Relaxed structures from a DFT study of Ga on Si's site at the stacking fault on (110) in MoSi2 (I4/mmm)

They can include metastable forms and reference structures, such as a clean host or a free molecule. Learned potentials proposed many of the starting structures, and made any amorphous part.

A guest at one site (GaMo44Si87), relaxed in r2SCAN:
132
Lattice="9.035 0 0 4.4965 7.8366 0 -2.2587 0 24.8242" pbc="T T T"
Si 1.114 0.645 1.176
Si 5.632 0.645 1.176
Mo 3.382 1.958 1.172
Mo 7.9 1.958 1.173
Si 5.65 3.272 1.175
Si 10.168 3.272 1.176
Si 3.362 4.563 1.176
Si 7.88 4.563 1.176
Mo 5.63 5.877 1.173
Mo 10.148 5.877 1.172
Si 7.899 7.19 1.176
Si 12.416 7.19 1.175
Si 2.268 1.312 3.439
Si 6.786 1.312 3.44
Si 4.497 2.603 3.439
Si 9.014 2.603 3.44
Mo 2.248 3.916 3.435
Mo 6.765 3.917 3.434
Si 4.516 5.231 3.44
Si 9.033 5.23 3.44
Si 6.744 6.521 3.44
Si 11.262 6.521 3.44
Mo 4.496 7.835 3.434
Mo 9.013 7.835 3.435
Si 1.113 0.642 5.701
Si 5.63 0.641 5.701
Mo 3.383 1.958 5.7
Mo 7.9 1.957 5.698
Si 5.653 3.272 5.702
Si 10.169 3.271 5.707
Si 3.36 4.56 5.704
Si 7.877 4.56 5.704
Mo 5.63 5.874 5.698
Mo 10.147 5.872 5.697
Si 7.9 7.188 5.706
Si 12.416 7.188 5.704
Mo 4.478 7.823 7.937
Si 2.28 1.31 7.962
Si 6.785 1.31 7.964
Si 4.498 2.605 7.966
Si 9.012 2.597 7.975
Mo 2.246 3.917 7.972
Mo 6.768 3.917 7.957
Si 4.52 5.225 7.968
Si 9.036 5.225 7.962
Si 6.736 6.527 7.977
Si 11.261 6.522 7.962
Mo 9.016 7.83 7.964
Ga 1.15 0.643 10.208
Si 5.661 0.651 10.217
Mo 3.422 1.976 10.216
Mo 7.864 1.98 10.217
Si 1.104 3.269 10.221
Si 5.629 3.267 10.217
Si 3.399 4.56 10.215
Si 7.906 4.562 10.216
Mo 5.636 5.834 10.225
Mo 10.152 5.876 10.216
Si 3.355 7.19 10.207
Si 7.881 7.182 10.215
Si 3.397 0.651 12.419
Si 7.927 0.651 12.421
Mo 5.642 1.957 12.447
Si 3.362 3.275 12.43
Si 7.882 3.275 12.434
Si 5.657 4.559 12.434
Si 10.169 4.567 12.433
Mo 3.369 5.88 12.432
Mo 7.898 5.876 12.439
Si 5.611 7.186 12.434
Si 10.13 7.193 12.432
Mo 1.121 1.981 12.463
Mo 2.258 0.002 14.678
Mo 6.778 0.003 14.681
Si 0.01 1.315 14.682
Si 4.529 1.312 14.679
Si 2.235 2.612 14.684
Si 6.755 2.609 14.684
Mo 4.508 3.923 14.678
Mo 9.025 3.924 14.686
Si 2.261 5.235 14.681
Si 6.78 5.232 14.682
Si 4.483 6.529 14.679
Si 9.002 6.529 14.682
Si -1.146 0.647 16.945
Si 3.371 0.647 16.944
Mo 1.125 1.961 16.946
Mo 5.641 1.962 16.945
Si 3.394 3.277 16.944
Si 7.912 3.277 16.945
Si 1.102 4.566 16.945
Si 5.62 4.566 16.944
Mo 3.373 5.88 16.946
Mo 7.889 5.881 16.947
Si 5.642 7.195 16.943
Si 10.16 7.195 16.943
Mo 2.258 0.002 19.21
Mo 6.776 0.002 19.209
Si 0.01 1.316 19.208
Si 4.527 1.316 19.208
Si 2.238 2.606 19.208
Si 6.755 2.606 19.208
Mo 4.507 3.92 19.21
Mo 9.024 3.92 19.21
Si 2.258 5.234 19.208
Si 6.776 5.234 19.208
Si 4.486 6.525 19.208
Si 9.003 6.525 19.208
Si -1.144 0.647 21.472
Si 3.373 0.647 21.472
Mo 1.124 1.96 21.472
Mo 5.641 1.96 21.472
Si 3.392 3.274 21.472
Si 7.909 3.274 21.472
Si 1.104 4.565 21.472
Si 5.621 4.565 21.472
Mo 3.372 5.879 21.472
Mo 7.89 5.878 21.472
Si 5.64 7.192 21.472
Si 10.158 7.192 21.472
Mo 2.258 0 23.734
Mo 6.776 0 23.735
Si 0.009 1.314 23.736
Si 4.526 1.314 23.736
Si 2.238 2.605 23.736
Si 6.756 2.605 23.736
Mo 4.506 3.918 23.735
Mo 9.024 3.918 23.735
Si 2.257 5.232 23.736
Si 6.775 5.232 23.736
Si 4.486 6.523 23.736
Si 9.004 6.523 23.736

A guest at one site (GaMo44Si87), relaxed in r2SCAN:
132
Lattice="9.035 0 0 4.4965 7.8366 0 -2.2587 0 24.8242" pbc="T T T"
Si 1.115 0.645 1.176
Si 5.632 0.645 1.177
Mo 3.383 1.959 1.169
Mo 7.9 1.959 1.17
Si 5.651 3.272 1.176
Si 10.169 3.272 1.177
Si 3.363 4.564 1.177
Si 7.881 4.564 1.175
Mo 5.631 5.877 1.17
Mo 10.149 5.877 1.169
Si 7.899 7.191 1.177
Si 12.416 7.19 1.177
Si 2.267 1.312 3.442
Si 6.786 1.312 3.443
Si 4.497 2.604 3.437
Si 9.015 2.604 3.439
Mo 2.248 3.92 3.432
Mo 6.768 3.919 3.434
Si 4.516 5.232 3.443
Si 9.036 5.233 3.44
Si 6.745 6.523 3.44
Si 11.262 6.522 3.442
Mo 4.495 7.835 3.431
Mo 9.016 7.834 3.431
Si 1.115 0.645 5.703
Si 5.623 0.652 5.714
Mo 3.365 1.948 5.668
Mo 7.902 1.957 5.7
Si 5.66 3.277 5.7
Si 10.17 3.274 5.704
Si 3.363 4.552 5.715
Si 7.883 4.564 5.706
Mo 5.631 5.879 5.7
Mo 10.153 5.88 5.695
Si 7.901 7.191 5.704
Si 12.419 7.191 5.701
Mo 0.007 0.003 7.975
Si 2.291 1.32 7.965
Si 6.801 1.309 7.965
Ga 4.52 2.617 7.961
Si 9.017 2.61 7.966
Mo 2.216 3.938 7.978
Mo 6.801 3.939 7.979
Si 4.526 5.237 7.966
Si 9.039 5.23 7.966
Si 6.748 6.526 7.966
Si 11.263 6.524 7.966
Mo 9.015 7.795 7.976
Si 1.146 0.648 10.215
Si 5.655 0.652 10.205
Mo 7.903 1.956 10.224
Si 1.104 3.269 10.219
Si 5.622 3.275 10.219
Si 3.397 4.557 10.204
Si 7.917 4.565 10.213
Mo 5.629 5.881 10.227
Mo 10.153 5.879 10.231
Si 3.351 7.189 10.216
Si 7.867 7.19 10.215
Mo 3.366 1.949 10.261
Si 3.403 0.641 12.435
Si 7.919 0.646 12.431
Mo 1.116 1.96 12.444
Mo 5.643 1.958 12.438
Si 3.357 3.277 12.432
Si 7.88 3.271 12.43
Si 5.651 4.564 12.431
Si 10.168 4.563 12.432
Mo 3.371 5.877 12.437
Mo 7.888 5.875 12.435
Si 5.607 7.192 12.43
Si 10.128 7.193 12.427
Mo 2.258 0 14.675
Mo 6.775 0 14.677
Si 0.01 1.312 14.682
Si 4.529 1.312 14.681
Si 2.234 2.607 14.681
Si 6.752 2.607 14.681
Mo 4.506 3.919 14.676
Mo 9.023 3.919 14.678
Si 2.259 5.231 14.681
Si 6.777 5.229 14.681
Si 4.482 6.525 14.68
Si 9.001 6.525 14.68
Si -1.148 0.644 16.944
Si 3.37 0.644 16.943
Mo 1.123 1.959 16.942
Mo 5.64 1.96 16.942
Si 3.393 3.274 16.944
Si 7.911 3.274 16.944
Si 1.101 4.563 16.944
Si 5.619 4.563 16.944
Mo 3.371 5.877 16.942
Mo 7.888 5.878 16.942
Si 5.641 7.192 16.944
Si 10.159 7.192 16.944
Mo 2.258 0 19.207
Mo 6.775 0 19.206
Si 0.009 1.314 19.208
Si 4.527 1.314 19.208
Si 2.237 2.604 19.208
Si 6.754 2.604 19.208
Mo 4.506 3.918 19.206
Mo 9.023 3.918 19.206
Si 2.257 5.232 19.208
Si 6.775 5.232 19.208
Si 4.485 6.523 19.208
Si 9.003 6.523 19.208
Si -1.145 0.646 21.472
Si 3.373 0.646 21.472
Mo 1.123 1.959 21.469
Mo 5.641 1.959 21.469
Si 3.392 3.273 21.472
Si 7.909 3.273 21.472
Si 1.104 4.564 21.472
Si 5.621 4.564 21.472
Mo 3.372 5.877 21.469
Mo 7.889 5.877 21.469
Si 5.64 7.191 21.472
Si 10.157 7.191 21.472
Mo 2.258 0 23.732
Mo 6.776 0 23.732
Si 0.009 1.313 23.736
Si 4.526 1.313 23.736
Si 2.238 2.605 23.736
Si 6.756 2.605 23.736
Mo 4.507 3.918 23.732
Mo 9.024 3.918 23.732
Si 2.257 5.232 23.736
Si 6.775 5.232 23.736
Si 4.487 6.523 23.736
Si 9.004 6.523 23.736

A guest at one site (GaMo44Si87), relaxed in r2SCAN:
132
Lattice="9.035 0 0 4.4965 7.8366 0 -2.2587 0 24.8242" pbc="T T T"
Si 1.114 0.645 1.173
Si 5.632 0.645 1.176
Mo 3.384 1.96 1.169
Mo 7.899 1.962 1.166
Si 5.651 3.273 1.176
Si 10.166 3.273 1.179
Si 3.362 4.564 1.176
Si 7.879 4.563 1.178
Mo 5.632 5.875 1.166
Mo 10.146 5.876 1.166
Si 7.898 7.189 1.179
Si 12.415 7.19 1.179
Si 2.275 1.317 3.435
Si 6.785 1.314 3.44
Si 4.5 2.607 3.442
Mo 2.247 3.92 3.434
Mo 6.769 3.92 3.428
Si 4.517 5.231 3.44
Si 9.034 5.232 3.438
Si 11.264 6.523 3.44
Mo 4.477 7.826 3.401
Mo 9.015 7.835 3.434
Si 9.016 2.593 3.451
Si 6.736 6.53 3.451
Si 5.634 0.648 5.703
Ga 1.135 0.658 5.704
Mo 3.417 1.979 5.709
Mo 7.867 1.979 5.709
Si 5.655 3.275 5.704
Si 10.176 3.281 5.704
Si 3.366 4.564 5.704
Si 7.88 4.563 5.703
Mo 5.631 5.837 5.71
Mo 10.154 5.881 5.709
Si 7.91 7.193 5.704
Si 12.436 7.201 5.704
Si 2.277 1.314 7.97
Si 6.788 1.31 7.966
Si 4.498 2.609 7.965
Si 9.014 2.595 7.957
Mo 2.247 3.919 7.986
Mo 6.77 3.919 7.992
Si 4.519 5.229 7.967
Si 9.037 5.229 7.968
Si 6.735 6.53 7.956
Si 11.261 6.524 7.967
Mo 4.476 7.824 8.022
Mo 9.014 7.835 7.986
Si 1.148 0.645 10.219
Si 5.663 0.646 10.217
Mo 3.385 1.96 10.226
Mo 7.899 1.961 10.23
Si 1.099 3.271 10.211
Si 5.621 3.271 10.215
Si 3.395 4.564 10.217
Si 7.911 4.564 10.215
Mo 5.635 5.874 10.23
Mo 10.147 5.876 10.228
Si 3.346 7.19 10.212
Si 7.867 7.187 10.212
Si 3.404 0.645 12.43
Si 7.921 0.645 12.429
Mo 1.124 1.959 12.434
Mo 5.64 1.959 12.435
Si 3.361 3.273 12.431
Si 7.878 3.274 12.43
Si 5.652 4.563 12.43
Si 10.169 4.563 12.43
Mo 3.372 5.878 12.433
Mo 7.89 5.877 12.435
Si 5.61 7.19 12.43
Si 10.126 7.191 12.431
Mo 2.258 0 14.673
Mo 6.776 0 14.673
Si 0.012 1.312 14.68
Si 4.529 1.312 14.68
Si 2.235 2.607 14.681
Si 6.753 2.607 14.681
Mo 4.507 3.919 14.673
Mo 9.024 3.919 14.673
Si 2.26 5.23 14.68
Si 6.778 5.23 14.68
Si 4.484 6.525 14.68
Si 9.001 6.525 14.681
Si -1.147 0.644 16.943
Si 3.371 0.644 16.944
Mo 1.124 1.959 16.939
Mo 5.641 1.959 16.939
Si 3.394 3.274 16.944
Si 7.911 3.274 16.944
Si 1.102 4.563 16.943
Si 5.619 4.563 16.943
Mo 3.372 5.877 16.939
Mo 7.889 5.877 16.939
Si 5.642 7.192 16.943
Si 10.16 7.192 16.943
Mo 2.258 0 19.204
Mo 6.776 0 19.204
Si 0.01 1.314 19.207
Si 4.527 1.314 19.207
Si 2.237 2.604 19.207
Si 6.755 2.604 19.207
Mo 4.506 3.918 19.204
Mo 9.024 3.918 19.204
Si 2.258 5.232 19.207
Si 6.775 5.232 19.207
Si 4.486 6.523 19.207
Si 9.003 6.523 19.207
Si -1.144 0.646 21.472
Si 3.373 0.646 21.472
Mo 1.124 1.959 21.466
Mo 5.641 1.959 21.466
Si 3.392 3.273 21.471
Si 7.909 3.273 21.472
Si 1.104 4.564 21.472
Si 5.621 4.564 21.472
Mo 3.372 5.878 21.466
Mo 7.889 5.877 21.466
Si 5.64 7.191 21.472
Si 10.157 7.191 21.471
Mo 2.258 0 23.729
Mo 6.776 0 23.728
Si 0.009 1.314 23.736
Si 4.527 1.314 23.737
Si 2.239 2.605 23.735
Si 6.756 2.605 23.737
Mo 4.507 3.918 23.728
Mo 9.024 3.918 23.729
Si 2.258 5.232 23.737
Si 6.774 5.232 23.737
Si 4.487 6.523 23.737
Si 9.004 6.523 23.736

A guest at one site (GaMo44Si87), relaxed in r2SCAN:
132
Lattice="9.035 0 0 4.4965 7.8366 0 -2.2587 0 24.8242" pbc="T T T"
Si 5.636 0.649 1.176
Ga 1.137 0.658 1.176
Mo 3.417 1.978 1.177
Mo 7.866 1.98 1.177
Si 5.653 3.273 1.176
Si 10.174 3.279 1.175
Si 3.368 4.565 1.176
Si 7.882 4.564 1.176
Mo 5.632 5.837 1.177
Mo 10.155 5.881 1.177
Si 7.908 7.192 1.176
Si 12.433 7.2 1.175
Si 2.275 1.317 3.444
Si 6.786 1.313 3.44
Si 4.501 2.606 3.438
Si 9.016 2.593 3.428
Si 4.517 5.231 3.44
Si 9.034 5.231 3.442
Si 6.737 6.529 3.429
Si 11.264 6.523 3.44
Mo 2.248 3.92 3.45
Mo 6.769 3.92 3.456
Mo 4.478 7.825 3.483
Mo 9.015 7.834 3.45
Si 1.112 0.643 5.707
Si 5.631 0.643 5.704
Mo 3.384 1.959 5.717
Mo 7.899 1.961 5.72
Si 5.654 3.274 5.703
Si 10.169 3.273 5.7
Si 3.361 4.563 5.704
Si 7.878 4.562 5.702
Mo 5.633 5.875 5.72
Mo 10.147 5.876 5.72
Si 7.9 7.19 5.7
Si 12.417 7.19 5.701
Mo 4.517 0 7.984
Si 2.271 1.311 7.966
Si 6.789 1.311 7.965
Si 4.495 2.606 7.967
Si 9.012 2.606 7.966
Mo 2.248 3.917 7.984
Mo 6.765 3.918 7.986
Si 4.519 5.23 7.965
Si 9.036 5.229 7.966
Si 6.743 6.524 7.966
Si 11.26 6.524 7.967
Mo 4.496 7.836 7.986
Si 1.146 0.646 10.216
Si 5.663 0.646 10.216
Mo 3.383 1.959 10.223
Mo 7.9 1.959 10.223
Si 1.102 3.271 10.216
Si 5.62 3.272 10.216
Si 3.394 4.565 10.216
Si 7.912 4.565 10.216
Mo 5.631 5.877 10.223
Mo 10.148 5.877 10.222
Si 3.35 7.19 10.216
Si 7.868 7.19 10.216
Si 3.403 0.646 12.431
Si 7.921 0.646 12.431
Mo 1.123 1.959 12.43
Mo 5.641 1.959 12.43
Si 3.361 3.272 12.431
Si 7.878 3.272 12.431
Si 5.652 4.564 12.431
Si 10.169 4.564 12.431
Mo 3.371 5.877 12.43
Mo 7.889 5.877 12.43
Si 5.609 7.191 12.431
Si 10.127 7.191 12.431
Mo 2.258 0 14.668
Mo 6.776 0.001 14.668
Si 0.012 1.312 14.681
Si 4.529 1.312 14.681
Si 2.235 2.607 14.681
Si 6.753 2.607 14.681
Mo 4.507 3.919 14.668
Mo 9.024 3.919 14.668
Si 2.26 5.23 14.681
Si 6.777 5.23 14.681
Si 4.484 6.525 14.681
Si 9.001 6.525 14.681
Si -1.147 0.645 16.944
Si 3.371 0.645 16.944
Mo 1.124 1.959 16.934
Mo 5.641 1.959 16.934
Si 3.394 3.274 16.944
Si 7.911 3.274 16.944
Si 1.101 4.563 16.944
Si 5.619 4.563 16.944
Mo 3.372 5.878 16.934
Mo 7.889 5.878 16.934
Si 5.642 7.193 16.944
Si 10.159 7.192 16.944
Mo 2.258 0.001 19.199
Mo 6.776 0 19.197
Si 0.01 1.314 19.207
Si 4.528 1.314 19.208
Si 2.238 2.605 19.207
Si 6.755 2.605 19.208
Mo 4.507 3.918 19.197
Mo 9.024 3.918 19.199
Si 2.258 5.233 19.208
Si 6.775 5.232 19.208
Si 4.486 6.523 19.208
Si 9.003 6.523 19.208
Si -1.145 0.645 21.468
Si 3.374 0.645 21.471
Mo 1.125 1.96 21.462
Mo 5.64 1.962 21.459
Si 3.393 3.273 21.472
Si 7.907 3.273 21.475
Si 1.104 4.565 21.471
Si 5.621 4.564 21.473
Mo 3.374 5.875 21.46
Mo 7.888 5.876 21.459
Si 5.639 7.189 21.475
Si 10.156 7.19 21.474
Si 0.015 1.317 23.731
Si 4.526 1.313 23.736
Si 2.242 2.607 23.737
Si 6.758 2.594 23.747
Mo 4.51 3.92 23.722
Mo 9.024 3.92 23.727
Si 2.257 5.231 23.736
Si 6.774 5.231 23.734
Si 4.478 6.53 23.747
Si 9.006 6.524 23.735
Mo 6.756 7.835 23.727
Mo 11.254 7.826 23.694

A guest at one site (GaMo44Si87), relaxed in r2SCAN:
132
Lattice="9.035 0 0 4.4965 7.8366 0 -2.2587 0 24.8242" pbc="T T T"
Si 1.116 0.646 1.176
Si 5.624 0.652 1.164
Mo 3.364 1.948 1.218
Mo 7.902 1.957 1.185
Si 5.657 3.276 1.18
Si 10.168 3.272 1.175
Si 3.365 4.552 1.164
Si 7.884 4.566 1.174
Mo 5.63 5.879 1.185
Mo 10.152 5.879 1.191
Si 7.899 7.19 1.176
Si 12.416 7.19 1.178
Si 2.267 1.312 3.437
Si 6.786 1.311 3.436
Si 4.496 2.603 3.443
Si 9.015 2.603 3.44
Si 4.515 5.232 3.436
Si 9.036 5.232 3.439
Si 6.745 6.523 3.44
Si 11.262 6.522 3.438
Mo 2.247 3.92 3.453
Mo 6.767 3.918 3.45
Mo 4.495 7.835 3.453
Mo 9.016 7.834 3.453
Si 1.113 0.644 5.703
Si 5.63 0.643 5.702
Mo 3.383 1.958 5.717
Mo 7.9 1.959 5.715
Si 5.653 3.273 5.703
Si 10.171 3.273 5.702
Si 3.361 4.562 5.702
Si 7.879 4.562 5.704
Mo 5.631 5.876 5.715
Mo 10.149 5.877 5.717
Si 7.902 7.192 5.702
Si 12.418 7.191 5.702
Si 2.271 1.311 7.967
Si 6.788 1.311 7.966
Si 4.494 2.606 7.966
Si 9.012 2.606 7.966
Mo 2.248 3.917 7.982
Mo 6.765 3.917 7.982
Si 4.519 5.229 7.966
Si 9.037 5.229 7.966
Si 6.743 6.524 7.966
Si 11.26 6.524 7.966
Mo 4.496 7.836 7.982
Mo 9.013 7.836 7.982
Si 1.145 0.646 10.216
Si 5.663 0.646 10.216
Mo 3.383 1.959 10.22
Mo 7.9 1.959 10.22
Si 1.102 3.272 10.216
Si 5.62 3.271 10.216
Si 3.394 4.564 10.216
Si 7.911 4.564 10.216
Mo 5.631 5.877 10.22
Mo 10.148 5.877 10.22
Si 3.351 7.19 10.216
Si 7.868 7.19 10.216
Si 3.404 0.646 12.431
Si 7.921 0.646 12.431
Mo 1.123 1.959 12.427
Mo 5.641 1.959 12.427
Si 3.361 3.272 12.431
Si 7.878 3.272 12.431
Si 5.652 4.565 12.431
Si 10.169 4.565 12.431
Mo 3.371 5.877 12.427
Mo 7.889 5.877 12.427
Si 5.609 7.19 12.431
Si 10.127 7.19 12.431
Mo 2.258 0.001 14.665
Mo 6.776 0 14.666
Si 0.012 1.312 14.68
Si 4.529 1.312 14.681
Si 2.235 2.607 14.681
Si 6.753 2.607 14.681
Mo 4.507 3.919 14.665
Mo 9.024 3.919 14.665
Si 2.26 5.23 14.681
Si 6.777 5.23 14.681
Si 4.484 6.525 14.681
Si 9.001 6.525 14.681
Si -1.147 0.645 16.944
Si 3.371 0.645 16.945
Mo 1.123 1.959 16.931
Mo 5.641 1.96 16.932
Si 3.394 3.274 16.944
Si 7.912 3.274 16.945
Si 1.101 4.563 16.945
Si 5.619 4.563 16.943
Mo 3.372 5.877 16.932
Mo 7.889 5.878 16.93
Si 5.642 7.193 16.945
Si 10.159 7.192 16.945
Mo 6.774 -0.001 19.194
Si 0.008 1.313 19.21
Si 4.526 1.313 19.211
Si 2.237 2.604 19.204
Si 6.755 2.604 19.207
Mo 4.507 3.919 19.197
Mo 9.023 3.921 19.194
Si 2.256 5.233 19.211
Si 6.776 5.233 19.208
Si 4.486 6.524 19.207
Si 9.003 6.523 19.209
Mo 6.756 7.835 19.194
Mo 1.105 1.948 21.429
Si -1.143 0.647 21.471
Si 3.365 0.653 21.483
Mo 5.643 1.958 21.462
Si 3.398 3.277 21.467
Si 7.909 3.273 21.471
Si 1.106 4.553 21.483
Si 5.625 4.566 21.473
Mo 3.371 5.88 21.462
Mo 7.893 5.88 21.456
Si 5.64 7.191 21.472
Si 10.157 7.191 21.469
Mo 6.782 0.003 23.736
Si 0.025 1.323 23.736
Si 4.536 1.315 23.736
Ga 2.261 2.617 23.736
Si 6.76 2.609 23.736
Mo 4.541 3.938 23.736
Mo 8.99 3.939 23.736
Si 2.263 5.239 23.736
Si 6.777 5.233 23.736
Si 4.492 6.524 23.736
Si 9.005 6.524 23.736
Mo 6.756 7.796 23.736
